Relaxed structures from a DFT study of H2O adsorbed on bare NiO(100)

They can include metastable forms and reference structures, such as a clean host or a free molecule. Learned potentials proposed many of the starting structures, and made any amorphous part.

A slab (H2Ni48O49), relaxed in r2SCAN+rVV10 with the first 32 atoms held:
99
Lattice="11.7369 0 0 0 11.7369 0 0 0 21" pbc="T T F"
O 1.479 1.464 5
O 4.413 1.464 5
O 7.348 1.464 5
O 10.282 1.464 5
Ni 0.016 2.931 5.016
Ni 2.951 2.931 5.016
Ni 5.885 2.931 5.016
Ni 8.819 2.931 5.016
O 1.479 4.398 5
O 4.413 4.398 5
O 7.348 4.398 5
O 10.282 4.398 5
Ni 0.016 5.865 5.016
Ni 2.951 5.865 5.016
Ni 5.885 5.865 5.016
Ni 8.819 5.865 5.016
O 1.479 7.332 5
O 4.413 7.332 5
O 7.348 7.332 5
O 10.282 7.332 5
Ni 0.016 8.799 5.016
Ni 2.951 8.799 5.016
Ni 5.885 8.799 5.016
Ni 8.819 8.799 5.016
O 1.479 10.266 5
O 4.413 10.266 5
O 7.348 10.266 5
O 10.282 10.266 5
Ni 0.016 11.733 5.016
Ni 2.951 11.733 5.016
Ni 5.885 11.733 5.016
Ni 8.819 11.733 5.016
Ni 1.467 1.462 7.066
Ni 4.397 1.463 7.059
Ni 7.331 1.464 7.058
Ni 10.265 1.464 7.057
O 2.927 2.931 7.058
O 5.867 2.934 7.055
O 8.8 2.931 7.059
O 11.733 2.93 7.057
Ni 1.462 4.398 7.058
Ni 4.398 4.398 7.057
Ni 7.332 4.399 7.058
Ni 10.265 4.398 7.058
O 2.93 5.865 7.057
O 5.865 5.865 7.058
O 8.8 5.865 7.058
O 11.732 5.865 7.059
Ni 1.462 7.332 7.058
Ni 4.398 7.332 7.057
Ni 7.332 7.331 7.058
Ni 10.265 7.332 7.058
O 2.927 8.799 7.058
O 5.867 8.796 7.055
O 8.8 8.799 7.059
O 11.733 8.8 7.057
Ni 1.467 10.268 7.066
Ni 4.397 10.267 7.059
Ni 7.331 10.266 7.058
Ni 10.265 10.265 7.057
O 0 11.733 7.059
O 2.927 11.733 7.074
O 5.867 11.733 7.059
O 8.8 11.733 7.057
O 1.422 1.488 9.146
O 4.398 1.485 9.104
O 7.317 1.463 9.116
O 10.244 1.462 9.117
Ni 2.916 2.939 9.095
Ni 5.847 2.933 9.099
Ni 8.775 2.931 9.101
Ni 11.705 2.939 9.098
O 1.449 4.402 9.118
O 4.382 4.402 9.115
O 7.317 4.399 9.118
O 10.247 4.4 9.118
Ni 2.911 5.865 9.1
Ni 5.846 5.865 9.1
Ni 8.777 5.865 9.102
Ni 11.713 5.865 9.101
O 1.449 7.328 9.118
O 4.382 7.328 9.115
O 7.317 7.33 9.118
O 10.247 7.33 9.118
Ni 2.916 8.79 9.095
Ni 5.847 8.797 9.099
Ni 8.775 8.799 9.101
Ni 11.705 8.79 9.098
O 1.422 10.242 9.146
O 4.398 10.244 9.104
O 7.317 10.267 9.116
O 10.244 10.268 9.117
Ni 5.841 11.733 9.102
Ni 8.771 11.733 9.1
Ni 11.695 11.733 9.088
Ni 2.938 11.734 9.162
H 2.012 0.756 11.192
H 2.012 10.965 11.182
O 2.607 11.729 11.247

A slab (H2Ni48O49), relaxed in r2SCAN+rVV10 with the first 32 atoms held:
99
Lattice="11.7369 0 0 0 11.7369 0 0 0 21" pbc="T T F"
O 1.479 1.464 5
O 4.413 1.464 5
O 7.348 1.464 5
O 10.282 1.464 5
Ni 0.016 2.931 5.016
Ni 2.951 2.931 5.016
Ni 5.885 2.931 5.016
Ni 8.819 2.931 5.016
O 1.479 4.398 5
O 4.413 4.398 5
O 7.348 4.398 5
O 10.282 4.398 5
Ni 0.016 5.865 5.016
Ni 2.951 5.865 5.016
Ni 5.885 5.865 5.016
Ni 8.819 5.865 5.016
O 1.479 7.332 5
O 4.413 7.332 5
O 7.348 7.332 5
O 10.282 7.332 5
Ni 0.016 8.799 5.016
Ni 2.951 8.799 5.016
Ni 5.885 8.799 5.016
Ni 8.819 8.799 5.016
O 1.479 10.266 5
O 4.413 10.266 5
O 7.348 10.266 5
O 10.282 10.266 5
Ni 0.016 11.733 5.016
Ni 2.951 11.733 5.016
Ni 5.885 11.733 5.016
Ni 8.819 11.733 5.016
Ni 1.463 1.463 7.059
Ni 4.396 1.464 7.058
Ni 7.33 1.464 7.057
Ni 10.27 1.462 7.066
O 2.933 2.934 7.056
O 5.865 2.931 7.058
O 8.799 2.93 7.057
O 11.729 2.931 7.058
Ni 1.464 4.398 7.056
Ni 4.398 4.399 7.058
Ni 7.331 4.398 7.058
Ni 10.265 4.398 7.058
O 2.931 5.865 7.058
O 5.865 5.865 7.058
O 8.798 5.865 7.059
O 11.732 5.865 7.057
Ni 1.464 7.332 7.056
Ni 4.398 7.331 7.058
Ni 7.331 7.332 7.058
Ni 10.265 7.332 7.058
O 2.933 8.796 7.056
O 5.865 8.799 7.058
O 8.799 8.8 7.057
O 11.729 8.799 7.058
Ni 1.463 10.267 7.059
Ni 4.396 10.266 7.058
Ni 7.331 10.265 7.057
Ni 10.27 10.268 7.066
O 2.933 11.733 7.059
O 5.866 11.733 7.057
O 8.803 11.733 7.059
O 11.73 11.733 7.074
O 1.463 1.486 9.104
O 4.383 1.463 9.116
O 7.31 1.462 9.117
O 10.224 1.488 9.146
Ni 2.913 2.933 9.099
Ni 5.841 2.931 9.101
Ni 8.771 2.939 9.098
Ni 11.719 2.939 9.095
O 1.448 4.402 9.115
O 4.383 4.399 9.118
O 7.313 4.4 9.118
O 10.251 4.402 9.118
Ni 2.911 5.865 9.1
Ni 5.843 5.865 9.102
Ni 8.778 5.865 9.101
Ni 11.714 5.865 9.1
O 1.448 7.328 9.115
O 4.383 7.33 9.118
O 7.313 7.33 9.118
O 10.251 7.328 9.118
Ni 2.913 8.797 9.099
Ni 5.841 8.799 9.101
Ni 8.771 8.79 9.098
Ni 11.719 8.79 9.095
O 1.463 10.244 9.104
O 10.224 10.242 9.146
O 4.383 10.267 9.116
O 7.31 10.268 9.117
Ni 2.906 11.733 9.102
Ni 5.837 11.733 9.1
Ni 8.76 11.733 9.088
Ni 0.004 11.733 9.162
H 10.813 0.759 11.188
H 10.814 10.967 11.184
O 11.409 11.732 11.247
